Relaxed structures from a DFT study of the reaction NiCl* → Ni* + Cl* on Al/Ni-terminated NiAl(110) precovered with 7.5 AlCl per nm²

They can include metastable forms and reference structures, such as a clean host or a free molecule. Learned potentials proposed many of the starting structures, and made any amorphous part.

A slab (Al39Cl7Ni32), relaxed in rev-vdW-DF2 with the first 32 atoms held:
78
Lattice="9.9787 0 0 -3.3262 9.408 0 0 0 22.5" pbc="T T F"
Ni 0 0 6
Al 2.495 0 6
Ni 4.989 0 6
Al 7.484 0 6
Al -0.832 2.352 6
Ni 1.663 2.352 6
Al 4.158 2.352 6
Ni 6.652 2.352 6
Ni -1.663 4.704 6
Al 0.832 4.704 6
Ni 3.326 4.704 6
Al 5.821 4.704 6
Al -2.495 7.056 6
Ni 0 7.056 6
Al 2.495 7.056 6
Ni 4.989 7.056 6
Al 0.832 1.176 8.037
Ni 3.326 1.176 8.037
Al 5.821 1.176 8.037
Ni 8.316 1.176 8.037
Ni 0 3.528 8.037
Al 2.495 3.528 8.037
Ni 4.989 3.528 8.037
Al 7.484 3.528 8.037
Al -0.832 5.88 8.037
Ni 1.663 5.88 8.037
Al 4.158 5.88 8.037
Ni 6.653 5.88 8.037
Ni -1.663 8.232 8.037
Al 0.832 8.232 8.037
Ni 3.326 8.232 8.037
Al 5.821 8.232 8.037
Ni 1.604 2.344 10.048
Al 0.802 4.718 10.016
Ni 8.298 4.698 10.048
Ni 3.304 4.792 10.035
Ni 4.974 7.075 10.048
Al 7.478 7.061 10.022
Al 2.483 0.017 10.052
Ni 4.978 0.02 10.067
Al 7.461 0.007 10.115
Ni 6.637 2.34 10.069
Al 9.108 2.341 10.089
Al 4.153 2.388 10.092
Al 5.784 4.681 10.102
Ni 0.011 7.078 10.058
Al 2.491 7.111 10.096
Ni 6.609 9.404 10.056
Al 2.516 3.541 11.925
Ni 1.587 5.868 12.013
Ni 6.684 5.939 11.956
Ni -1.7 8.217 11.965
Al 0.784 1.125 12.081
Ni 3.221 1.203 12.067
Al 5.721 1.218 12.115
Ni -0.056 3.64 12.067
Al 7.446 3.562 12.081
Al 4.211 5.925 12.104
Al 5.825 8.213 12.14
Ni 8.234 1.188 12.238
Al -0.884 5.942 12.153
Al 0.768 8.293 12.162
Ni 3.271 8.301 12.275
Ni 5.018 3.557 12.467
Al -0.667 2.338 14.08
Al 1.004 4.498 14.078
Al 2.472 6.896 14.075
Al 2.229 1.956 14.222
Al 3.622 4.442 14.254
Al 4.141 9.369 14.255
Al 6.07 3.142 14.536
Cl 0.581 6.287 15.511
Cl 9.235 0.579 15.648
Cl 5.914 1.127 15.566
Cl 8.016 3.725 15.577
Cl 3.728 7.59 15.857
Cl 2.631 1.117 16.147
Cl 4.82 4.228 16.201
